Relaxed structures from a DFT study of an S vacancy near the interface of amorphous SiO2 on monolayer MoS2

They can include metastable forms and reference structures, such as a clean host or a free molecule. Learned potentials proposed many of the starting structures, and made any amorphous part.

A reaction's end (H10Mo16O86S31Si41, charge +2), relaxed in HSE06+D3(BJ):
184
Lattice="12.6898 0 0 0 10.9897 0 0 0 22.2049" pbc="T T T"
S 0.856 0.008 1.493
S 4.089 0.009 1.495
S 5.649 2.717 1.511
S 8.813 2.726 1.536
S 11.982 2.717 1.491
S 7.217 5.469 1.549
S 10.406 5.479 1.528
S 2.486 8.24 1.548
S 5.646 8.239 1.534
S 8.814 8.241 1.527
S 11.978 8.232 1.527
S 7.23 10.98 1.538
S 10.39 10.974 1.528
S 2.474 2.747 1.555
S 0.916 5.487 1.552
S 4.033 5.484 1.568
Mo 0.859 1.825 3.018
Mo 4.082 1.818 3.032
Mo 2.474 10.115 3.042
Mo 7.229 1.82 3.084
Mo 10.407 1.818 3.072
Mo 2.468 4.541 3.14
Mo 5.617 4.56 3.082
Mo 8.821 4.555 3.072
Mo 12.012 4.571 3.055
Mo 0.876 7.336 3.073
Mo 4.072 7.334 3.09
Mo 7.235 7.319 3.064
Mo 10.396 7.317 3.063
Mo 5.643 10.071 3.077
Mo 8.811 10.057 3.075
Mo 11.984 10.067 3.062
H 2.445 3.141 4.393
S 0.894 0.042 4.567
S 4.037 0.045 4.57
S 5.614 2.729 4.602
S 8.826 2.735 4.614
S 12.022 2.743 4.564
S 0.829 5.533 4.627
S 4.1 5.526 4.639
S 7.234 5.478 4.605
S 10.407 5.478 4.597
S 5.669 8.243 4.612
S 8.813 8.221 4.609
S 11.972 8.245 4.606
S 2.468 8.284 4.603
S 7.233 10.975 4.619
S 10.395 10.97 4.597
H 2.45 3.926 4.841
O 11.142 1.493 7.048
O 4.543 9.677 7.204
H 4.159 8.81 7.334
H 10.719 0.727 7.443
O 9.549 9.095 7.647
O 10.981 4.06 7.67
H 10.126 8.317 7.705
O 0.631 2.799 7.907
O 11.139 6.736 7.908
Si 11.688 2.654 8.044
O 7.093 9.866 7.96
H 12.03 7.06 8.059
Si 5.557 10.133 8.402
O 5.266 0.699 8.699
Si 10.828 5.323 8.692
Si 8.319 9.098 8.705
O 3.069 2.156 8.86
O 7.935 7.594 9.143
Si 1.517 2.348 9.215
O 9.3 5.37 9.188
Si 4.529 1.868 9.533
O 5.457 3.173 9.458
O 6.604 5.41 9.517
O 11.36 2.261 9.587
O 0.865 0.923 9.7
O 5.317 9.216 9.691
O 11.965 5.127 9.809
Si 8.007 6.141 9.817
O 8.675 9.902 10.048
Si 5.516 4.532 10.329
O 4.05 5.189 10.294
Si 12.097 1.072 10.427
O 1.265 3.448 10.387
O 11.124 10.776 10.365
O 1.62 6.031 10.454
Si 0.553 4.858 10.758
O 3.576 7.677 10.788
Si 4.457 8.972 11.026
Si 9.628 10.738 11.014
O 9.061 1.27 11.122
O 4.372 1.578 11.108
Si 3.091 6.195 11.1
O 3.431 10.19 11.263
O 8.124 6.086 11.424
O 5.841 4.373 11.91
O 12.407 1.451 11.964
O 10.554 5.986 12.023
Si 3.706 0.532 12.142
O 9.134 3.68 12.201
O 0.16 4.988 12.331
O 5.49 8.842 12.262
Si 8.585 2.167 12.39
Si 9.141 5.298 12.395
O 6.965 2.173 12.463
O 0.728 10.07 12.525
O 9.657 10.095 12.501
O 2.319 1.159 12.658
O 3.056 5.933 12.699
O 12.512 7.613 12.78
Si 0.799 0.665 12.88
Si 11.869 6.143 12.943
Si 6.045 3.326 13.121
O 4.725 0.1 13.322
Si 0.676 8.777 13.491
Si 5.764 9.855 13.506
O 7.272 10.386 13.533
O 9.077 1.34 13.71
O 2.183 8.211 13.727
O 4.647 2.821 13.772
Si 8.833 10.714 13.769
O 8.863 5.609 13.941
Si 2.735 6.726 14.074
O 0.388 0.894 14.412
O 6.868 3.933 14.386
O 11.393 6.008 14.483
O 4.112 6.817 14.929
O 5.51 9.069 14.877
O 0.046 9.304 14.9
O 1.57 6.012 14.967
Si 9.891 6.053 15.099
O 9.353 10.079 15.142
Si 4.072 2.881 15.292
O 2.844 3.892 15.348
O 9.313 7.481 15.57
Si 0.254 10.767 15.572
O 3.569 1.436 15.792
Si 4.807 7.97 15.814
Si 6.781 3.685 15.983
Si 1.786 4.85 16.075
O 5.218 3.425 16.306
O 9.919 5.016 16.335
Si 9.225 8.929 16.26
O 7.63 2.368 16.435
O 1.615 10.76 16.433
O 11.75 0.25 16.51
O 0.511 3.947 16.546
O 3.669 8.718 16.687
O 7.376 4.917 16.86
O 5.924 7.42 16.87
Si 2.66 0.859 16.99
O 7.835 9.177 17.079
O 10.488 8.959 17.257
O 2.372 5.513 17.445
Si 8.861 4.908 17.548
O 9.608 1.105 17.659
O 1.885 2.048 17.759
Si 11.171 0.839 17.884
Si 8.374 2.107 17.859
Si 0.613 3.048 17.913
Si 6.659 8.428 17.925
O 3.599 0.067 18.037
Si 3.836 9.458 18.112
O 11.979 2.194 18.261
O 8.98 3.527 18.377
O 9.18 6.124 18.539
O 5.42 9.315 18.538
H 6.712 0.889 18.748
O 12.651 8.484 18.738
Si 11.143 9.09 18.715
O 7.341 1.572 18.984
Si 2.065 5.273 19.028
O 11.302 10.684 19.048
O 0.96 4.074 19.124
O 2.695 8.836 19.08
O 7.414 7.832 19.229
H 4.041 4.32 19.378
Si 8.879 7.255 19.64
Si 1.304 8.189 19.613
O 1.479 6.594 19.742
O 10.1 8.33 19.72
O 3.429 4.905 19.825
O 8.782 6.621 21.133
O 1.039 8.779 21.116
H 0.814 9.71 21.134
H 8.124 5.931 21.225
